Relaxed structures from a DFT study of F at the (10-12)[1-210] symmetric tilt grain boundary in hcp Ru

They can include metastable forms and reference structures, such as a clean host or a free molecule. Learned potentials proposed many of the starting structures, and made any amorphous part.

A slab (1 F and 128 Ru atoms), relaxed in r2SCAN with the first 24 atoms held:
129
Lattice="5.4082 6.3328 0 -5.4082 6.3328 0 0 0 37.48" pbc="T T F"
Ru -1.355 2.979 18.369
Ru 1.349 2.979 18.369
Ru -1.355 9.312 18.369
Ru 1.349 9.312 18.369
Ru -4.059 5.704 19.002
Ru -1.355 5.704 19.002
Ru 1.349 5.704 19.002
Ru 4.053 5.704 19.002
Ru -0.003 1.263 20.306
Ru -2.707 3.853 20.322
Ru -0.003 3.853 20.322
Ru 2.701 3.853 20.322
Ru -2.707 7.596 20.306
Ru -0.003 7.596 20.306
Ru 2.701 7.596 20.306
Ru -0.003 10.186 20.322
Ru -4.059 5.711 21.623
Ru -1.355 5.711 21.623
Ru 1.349 5.712 21.623
Ru 4.053 5.711 21.623
Ru -1.355 2.977 22.276
Ru 1.349 2.977 22.276
Ru -1.355 9.31 22.276
Ru 1.349 9.31 22.276
F 1.357 6.292 4.583
Ru 1.35 6.809 6.407
Ru -4.058 6.781 6.498
Ru -1.387 6.785 6.495
Ru 4.088 6.785 6.496
Ru 0.008 2.437 7.444
Ru -2.712 8.769 7.444
Ru 0.005 8.755 7.441
Ru 2.699 8.756 7.441
Ru -2.706 5.077 7.916
Ru 0.008 5.098 7.916
Ru 2.697 5.098 7.916
Ru 0.002 11.41 7.917
Ru -4.057 7.07 8.958
Ru -1.351 7.069 8.958
Ru 1.352 7.075 8.995
Ru 4.053 7.069 8.959
Ru -1.351 3.334 9.504
Ru 1.352 3.338 9.511
Ru -1.353 9.666 9.503
Ru 1.352 9.654 9.51
Ru -2.707 5.324 10.544
Ru -0.005 5.327 10.535
Ru 2.708 5.327 10.535
Ru 0.001 11.657 10.544
Ru -0.003 1.596 11.076
Ru -2.702 7.929 11.076
Ru -0.001 7.934 11.079
Ru 2.705 7.935 11.08
Ru -1.354 3.613 12.14
Ru 1.351 3.613 12.139
Ru -1.353 9.946 12.14
Ru 1.351 9.951 12.144
Ru -4.057 6.198 12.645
Ru -1.353 6.196 12.647
Ru 1.351 6.198 12.644
Ru 4.055 6.196 12.648
Ru -0.001 1.872 13.699
Ru -2.706 8.205 13.699
Ru -0.002 8.206 13.703
Ru 2.703 8.206 13.703
Ru -2.704 4.467 14.235
Ru -0.001 4.467 14.233
Ru 2.702 4.467 14.233
Ru -0.003 10.8 14.235
Ru -4.058 6.482 15.286
Ru -1.354 6.483 15.286
Ru 1.35 6.483 15.286
Ru 4.054 6.483 15.287
Ru -1.354 2.74 15.786
Ru 1.35 2.74 15.786
Ru -1.355 9.072 15.786
Ru 1.35 9.072 15.787
Ru -2.706 4.729 16.862
Ru -0.002 4.73 16.862
Ru 2.703 4.73 16.862
Ru -0.002 11.062 16.861
Ru -0.002 0.981 17.398
Ru -2.707 7.314 17.398
Ru -0.002 7.313 17.398
Ru 2.701 7.313 17.397
Ru -0.003 0.98 23.232
Ru -2.707 7.313 23.232
Ru -0.003 7.313 23.232
Ru 2.701 7.313 23.232
Ru -2.706 4.73 23.767
Ru -0.002 4.73 23.767
Ru 2.702 4.73 23.767
Ru -0.002 11.063 23.767
Ru -1.354 2.742 24.86
Ru 1.35 2.742 24.86
Ru -1.354 9.075 24.86
Ru 1.35 9.075 24.86
Ru -4.058 6.49 25.331
Ru -1.354 6.49 25.331
Ru 1.35 6.49 25.331
Ru 4.054 6.49 25.331
Ru -2.706 4.472 26.396
Ru -0.002 4.472 26.396
Ru 2.702 4.472 26.396
Ru -0.002 10.805 26.396
Ru -0.002 1.861 26.943
Ru -2.706 8.193 26.943
Ru -0.002 8.193 26.943
Ru 2.702 8.193 26.943
Ru -4.057 6.204 27.969
Ru -1.353 6.204 27.969
Ru 1.351 6.204 27.969
Ru 4.055 6.204 27.969
Ru -1.355 3.608 28.525
Ru 1.35 3.608 28.525
Ru -1.354 9.941 28.525
Ru 1.35 9.941 28.525
Ru -0.002 1.622 29.577
Ru -2.706 7.955 29.577
Ru -0.002 7.955 29.577
Ru 2.702 7.955 29.577
Ru -2.705 5.313 30.032
Ru -0.001 5.313 30.031
Ru 2.703 5.313 30.031
Ru -0.001 11.646 30.032
Ru -1.354 3.325 30.986
Ru 1.35 3.325 30.986
Ru -1.354 9.658 30.986
Ru 1.35 9.658 30.986

A slab (1 F and 127 Ru atoms), relaxed in r2SCAN with the first 24 atoms held:
128
Lattice="5.4082 6.3328 0 -5.4082 6.3328 0 0 0 37.48" pbc="T T F"
Ru -1.355 2.979 18.369
Ru 1.349 2.979 18.369
Ru -1.355 9.312 18.369
Ru 1.349 9.312 18.369
Ru -4.059 5.704 19.002
Ru -1.355 5.704 19.002
Ru 1.349 5.704 19.002
Ru 4.053 5.704 19.002
Ru -0.003 1.263 20.306
Ru -2.707 3.853 20.322
Ru -0.003 3.853 20.322
Ru 2.701 3.853 20.322
Ru -2.707 7.596 20.306
Ru -0.003 7.596 20.306
Ru 2.701 7.596 20.306
Ru -0.003 10.186 20.322
Ru -4.059 5.711 21.623
Ru -1.355 5.711 21.623
Ru 1.349 5.712 21.623
Ru 4.053 5.711 21.623
Ru -1.355 2.977 22.276
Ru 1.349 2.977 22.276
Ru -1.355 9.31 22.276
Ru 1.349 9.31 22.276
Ru -4.057 6.785 6.491
Ru -1.353 6.785 6.491
Ru 1.351 6.785 6.491
Ru 4.055 6.785 6.491
Ru 0.001 2.439 7.446
Ru -2.703 8.772 7.446
Ru 0.001 8.772 7.446
Ru 2.705 8.772 7.446
Ru -2.704 5.086 7.915
Ru 0 5.086 7.915
Ru 2.704 5.086 7.915
Ru 0 11.419 7.915
Ru -4.056 7.072 8.951
Ru -1.352 7.072 8.951
Ru 1.352 7.072 8.951
Ru 4.056 7.072 8.951
Ru -1.352 3.335 9.515
Ru 1.352 3.335 9.515
Ru -1.352 9.668 9.515
Ru 1.353 9.668 9.515
Ru -2.704 5.33 10.546
Ru 0 5.33 10.546
Ru 2.704 5.33 10.546
Ru 0 11.662 10.546
Ru 0 1.598 11.075
Ru -2.704 7.931 11.075
Ru 0 7.931 11.075
Ru 2.704 7.931 11.075
Ru -1.353 3.615 12.14
Ru 1.351 3.615 12.14
Ru -1.353 9.948 12.14
Ru 1.352 9.948 12.14
Ru -4.057 6.197 12.645
Ru -1.353 6.197 12.645
Ru 1.351 6.197 12.645
Ru 4.055 6.197 12.645
Ru -0.001 1.873 13.7
Ru -2.705 8.206 13.7
Ru -0.002 8.206 13.7
Ru 2.703 8.206 13.7
Ru -2.706 4.468 14.235
Ru -0.001 4.468 14.235
Ru 2.703 4.468 14.235
Ru -0.001 10.801 14.235
Ru -4.058 6.483 15.286
Ru -1.354 6.483 15.286
Ru 1.35 6.483 15.286
Ru 4.054 6.483 15.286
Ru -1.354 2.74 15.786
Ru 1.35 2.74 15.786
Ru -1.354 9.073 15.787
Ru 1.35 9.072 15.787
Ru -2.706 4.73 16.863
Ru -0.002 4.73 16.863
Ru 2.703 4.73 16.863
Ru -0.002 11.063 16.862
Ru -0.003 0.981 17.398
Ru -2.707 7.313 17.398
Ru -0.002 7.314 17.398
Ru 2.701 7.314 17.397
Ru -0.003 0.982 23.23
Ru -2.709 7.316 23.236
Ru -0.003 7.314 23.234
Ru 2.702 7.315 23.227
Ru -2.706 4.735 23.759
Ru -0.002 4.735 23.758
Ru 2.701 4.73 23.761
Ru -0.001 11.064 23.763
Ru -1.354 2.741 24.861
Ru 1.35 2.745 24.86
Ru -1.353 9.073 24.861
Ru 1.35 9.077 24.86
Ru -4.058 6.483 25.345
Ru -1.355 6.484 25.327
Ru 1.349 6.483 25.343
Ru 4.055 6.495 25.337
Ru -2.708 4.468 26.384
Ru 0.007 4.467 26.39
Ru 2.715 4.482 26.39
Ru -0.015 10.808 26.396
Ru -0.008 1.862 26.937
Ru -0.006 8.194 26.947
Ru 2.706 8.195 26.93
Ru -2.7 8.201 26.951
Ru -4.055 6.221 27.996
Ru -1.357 6.214 27.963
Ru 1.34 6.209 27.989
Ru 4.053 6.19 27.979
Ru -1.355 3.608 28.501
Ru 1.357 3.619 28.526
Ru 1.34 9.949 28.496
Ru -1.355 9.976 28.587
Ru -2.706 7.921 29.512
Ru 0.01 7.943 29.527
Ru 0.007 1.64 29.568
Ru 2.71 7.957 29.563
Ru -2.685 5.308 30.018
Ru -0.028 5.296 30.021
Ru 2.676 5.359 29.986
Ru 0.028 11.651 30.003
Ru -1.376 3.321 30.957
Ru 1.232 3.323 31.044
Ru 1.371 9.671 30.961
F 2.211 3.176 32.634

A slab (1 F and 127 Ru atoms), relaxed in r2SCAN with the first 24 atoms held:
128
Lattice="5.4082 6.3328 0 -5.4082 6.3328 0 0 0 37.48" pbc="T T F"
Ru -1.355 2.979 18.369
Ru 1.349 2.979 18.369
Ru -1.355 9.312 18.369
Ru 1.349 9.312 18.369
Ru -4.059 5.704 19.002
Ru -1.355 5.704 19.002
Ru 1.349 5.704 19.002
Ru 4.053 5.704 19.002
Ru -0.003 1.263 20.306
Ru -2.707 3.853 20.322
Ru -0.003 3.853 20.322
Ru 2.701 3.853 20.322
Ru -2.707 7.596 20.306
Ru -0.003 7.596 20.306
Ru 2.701 7.596 20.306
Ru -0.003 10.186 20.322
Ru -4.059 5.711 21.623
Ru -1.355 5.711 21.623
Ru 1.349 5.712 21.623
Ru 4.053 5.711 21.623
Ru -1.355 2.977 22.276
Ru 1.349 2.977 22.276
Ru -1.355 9.31 22.276
Ru 1.349 9.31 22.276
F 2.704 6.595 4.961
Ru 1.249 6.782 6.431
Ru 4.16 6.781 6.431
Ru -4.071 6.78 6.552
Ru -1.337 6.781 6.553
Ru -0.015 2.439 7.479
Ru 0.015 8.773 7.479
Ru 2.705 8.805 7.491
Ru -0.003 5.095 7.868
Ru 0.005 11.428 7.87
Ru -2.704 5.084 7.968
Ru 2.705 5.08 7.998
Ru 1.337 7.072 8.926
Ru 4.07 7.073 8.926
Ru -4.054 7.07 8.986
Ru -1.355 7.069 8.987
Ru -1.367 3.333 9.534
Ru 1.396 3.334 9.496
Ru -1.396 9.667 9.497
Ru 1.367 9.664 9.534
Ru -0.001 5.336 10.529
Ru 2.704 5.325 10.538
Ru 0 11.668 10.529
Ru -2.705 5.34 10.563
Ru -0.01 1.595 11.072
Ru -2.705 7.935 11.065
Ru 0.008 7.928 11.072
Ru 2.704 7.944 11.098
Ru -1.348 3.615 12.145
Ru 1.347 3.617 12.125
Ru -1.349 9.95 12.126
Ru 1.345 9.948 12.145
Ru 1.348 6.198 12.644
Ru 4.057 6.198 12.644
Ru -4.063 6.197 12.654
Ru -1.348 6.197 12.654
Ru -0.001 1.878 13.703
Ru -2.706 8.203 13.696
Ru -0.002 8.211 13.703
Ru 2.702 8.204 13.701
Ru -2.706 4.477 14.242
Ru 0.002 4.468 14.233
Ru 2.702 4.462 14.221
Ru -0.005 10.801 14.233
Ru -4.059 6.485 15.287
Ru -1.354 6.485 15.287
Ru 1.351 6.487 15.288
Ru 4.052 6.487 15.287
Ru -1.354 2.742 15.788
Ru 1.35 2.741 15.786
Ru -1.355 9.074 15.786
Ru 1.349 9.074 15.788
Ru -2.706 4.726 16.862
Ru -0.001 4.73 16.863
Ru 2.702 4.73 16.86
Ru -0.002 11.063 16.863
Ru -0.003 0.98 17.397
Ru -2.706 7.314 17.401
Ru -0.002 7.313 17.397
Ru 2.702 7.312 17.396
Ru -0.003 0.98 23.232
Ru -2.707 7.313 23.232
Ru -0.003 7.313 23.232
Ru 2.701 7.313 23.232
Ru -2.706 4.73 23.767
Ru -0.002 4.73 23.767
Ru 2.702 4.73 23.767
Ru -0.002 11.063 23.767
Ru -1.354 2.743 24.86
Ru 1.35 2.742 24.86
Ru -1.354 9.075 24.86
Ru 1.35 9.075 24.86
Ru -4.058 6.49 25.331
Ru -1.354 6.49 25.331
Ru 1.35 6.49 25.331
Ru 4.054 6.49 25.331
Ru -2.706 4.472 26.397
Ru -0.002 4.472 26.397
Ru 2.702 4.472 26.397
Ru -0.002 10.805 26.396
Ru -0.002 1.861 26.943
Ru -2.706 8.194 26.943
Ru -0.002 8.194 26.943
Ru 2.702 8.194 26.943
Ru -4.057 6.204 27.969
Ru -1.353 6.204 27.969
Ru 1.351 6.204 27.969
Ru 4.055 6.204 27.969
Ru -1.355 3.608 28.526
Ru 1.349 3.608 28.526
Ru -1.355 9.941 28.526
Ru 1.349 9.941 28.526
Ru -0.002 1.622 29.577
Ru -2.706 7.955 29.577
Ru -0.002 7.955 29.577
Ru 2.702 7.955 29.577
Ru -2.705 5.313 30.032
Ru -0.001 5.313 30.032
Ru 2.703 5.313 30.032
Ru -0.001 11.646 30.032
Ru -1.354 3.325 30.986
Ru 1.35 3.325 30.986
Ru -1.354 9.658 30.986
Ru 1.35 9.658 30.986
